Relaxed structures: P4/mmm MnIr(112) on Fm-3m BaO(100)

3 cells of MnIr(112) on 4 of BaO(100), with [1-10] along [011]; the film is strained by +1.1% and −1.4% in the plane and +0.2% along its normal. The learned potential PET-MAD placed the film on the substrate, for up to three pairs of terminations. DFT then relaxed up to 6 Å on each side of the interface, with the rest of the substrate held and the rest of the film rigid, and the same atoms of each slab alone.

The interface (28 Ba, 27 Ir, 27 Mn and 28 O atoms), relaxed in r2SCAN+rVV10:
110
Lattice="3.9007 0 0 0 15.6027 0 0 0 43.2" pbc="T T F"
Ba 3.9 -0.001 6.815
Ba 3.9 3.9 6.815
Ba 3.9 7.8 6.815
Ba 3.9 11.701 6.815
O 1.946 1.942 6.953
O 1.946 5.843 6.953
O 1.946 9.743 6.953
O 1.946 13.644 6.953
O 3.893 0.004 9.487
Ba 1.953 1.954 9.545
O 3.893 3.905 9.487
Ba 1.953 5.855 9.545
O 3.893 7.806 9.487
Ba 1.953 9.755 9.545
O 3.893 11.706 9.487
Ba 1.953 13.656 9.545
Ba 0 0 12.325
O 1.95 1.95 12.325
Ba 0 3.901 12.325
O 1.95 5.851 12.325
Ba 0 7.801 12.325
O 1.95 9.752 12.325
Ba 0 11.702 12.325
O 1.95 13.652 12.325
O 0 0 15.083
Ba 1.95 1.95 15.083
O 0 3.901 15.083
Ba 1.95 5.851 15.083
O 0 7.801 15.083
Ba 1.95 9.752 15.083
O 0 11.702 15.083
Ba 1.95 13.652 15.083
Ba 0 0 17.841
O 1.95 1.95 17.841
Ba 0 3.901 17.841
O 1.95 5.851 17.841
Ba 0 7.801 17.841
O 1.95 9.752 17.841
Ba 0 11.702 17.841
O 1.95 13.652 17.841
O 0 0.009 20.493
Ba 1.95 1.959 20.527
O 0 3.964 20.546
Ba 1.95 5.846 20.54
O 0 7.748 20.584
O 0 11.709 20.639
Ba 1.951 13.666 20.625
Ba 1.95 9.771 20.68
Ba 0 0.15 23.234
O 1.95 1.967 23.161
Ba 0 3.738 23.344
Ba 0 7.693 23.375
O 1.95 9.652 23.407
O 1.95 13.958 23.435
Ba 0 11.834 23.482
O 1.95 5.585 23.889
Mn 1.95 9.504 25.387
Mn 1.95 14.469 25.407
Ir 1.95 1.778 25.501
Mn 1.95 4.403 25.675
Ir 1.95 6.872 25.663
Ir 1.95 11.993 25.88
Mn 0 0.466 26.778
Ir 0 3.089 26.833
Ir 0 8.258 26.828
Mn 0 10.816 26.939
Ir 0 13.46 26.872
Mn 0 5.677 26.959
Mn 1.95 1.85 28.106
Ir 1.95 14.877 28.132
Ir 1.95 4.451 28.225
Mn 1.95 7.085 28.221
Ir 1.95 9.661 28.161
Mn 1.95 12.291 28.313
Ir 0 0.667 29.483
Mn 0 3.247 29.491
Ir 0 5.851 29.542
Mn 0 8.46 29.489
Ir 0 11.047 29.537
Mn 0 13.684 29.497
Ir 1.95 2.046 30.823
Mn 1.95 4.647 30.823
Ir 1.95 7.247 30.823
Mn 1.95 9.848 30.823
Ir 1.95 12.448 30.823
Mn 1.95 15.048 30.823
Mn 0 0.837 32.141
Ir 0 3.437 32.141
Mn 0 6.037 32.141
Ir 0 8.638 32.141
Mn 0 11.238 32.141
Ir 0 13.839 32.141
Mn 1.95 2.228 33.459
Ir 1.95 4.828 33.459
Mn 1.95 7.428 33.459
Ir 1.95 10.029 33.459
Mn 1.95 12.629 33.459
Ir 1.95 15.23 33.459
Ir 0 1.018 34.777
Mn 0 3.618 34.777
Ir 0 6.219 34.777
Mn 0 8.819 34.777
Ir 0 11.42 34.777
Mn 0 14.02 34.777
Ir 1.95 2.409 36.095
Mn 1.95 5.009 36.095
Ir 1.95 7.61 36.095
Mn 1.95 10.21 36.095
Ir 1.95 12.811 36.095
Mn 1.95 15.411 36.095

The strained slab of P4/mmm MnIr(112) alone (27 Ir and 27 Mn atoms), relaxed in r2SCAN+rVV10:
54
Lattice="3.9007 0 0 0 15.6027 0 0 0 24" pbc="T T F"
Mn 1.955 4.514 6.731
Mn 1.955 9.715 6.731
Mn 1.955 14.916 6.731
Ir 1.955 1.913 6.905
Ir 1.955 7.114 6.905
Ir 1.955 12.314 6.905
Ir 0.004 3.285 8.018
Ir 0.004 8.486 8.018
Ir 0.004 13.687 8.018
Mn 0.004 0.681 8.072
Mn 0.004 5.882 8.072
Mn 0.004 11.083 8.072
Mn 1.955 2.096 9.4
Ir 1.955 4.699 9.389
Mn 1.955 7.297 9.4
Ir 1.955 9.9 9.389
Mn 1.955 12.498 9.4
Ir 1.955 15.101 9.389
Ir 0.004 0.878 10.71
Mn 0.004 3.487 10.674
Ir 0.004 6.079 10.71
Mn 0.004 8.688 10.674
Ir 0.004 11.28 10.71
Mn 0.004 13.889 10.674
Ir 1.955 2.277 12
Mn 1.955 4.877 12
Ir 1.955 7.478 12
Mn 1.955 10.078 12
Ir 1.955 12.678 12
Mn 1.955 15.279 12
Mn 0.004 1.067 13.318
Ir 0.004 3.667 13.318
Mn 0.004 6.268 13.318
Ir 0.004 8.868 13.318
Mn 0.004 11.469 13.318
Ir 0.004 14.069 13.318
Mn 1.955 2.458 14.636
Ir 1.955 5.058 14.636
Mn 1.955 7.659 14.636
Ir 1.955 10.259 14.636
Mn 1.955 12.86 14.636
Ir 1.955 15.46 14.636
Ir 0.004 1.248 15.954
Mn 0.004 3.849 15.954
Ir 0.004 6.449 15.954
Mn 0.004 9.05 15.954
Ir 0.004 11.65 15.954
Mn 0.004 14.251 15.954
Mn 1.955 0.039 17.273
Ir 1.955 2.639 17.273
Mn 1.955 5.24 17.273
Ir 1.955 7.84 17.273
Mn 1.955 10.441 17.273
Ir 1.955 13.041 17.273
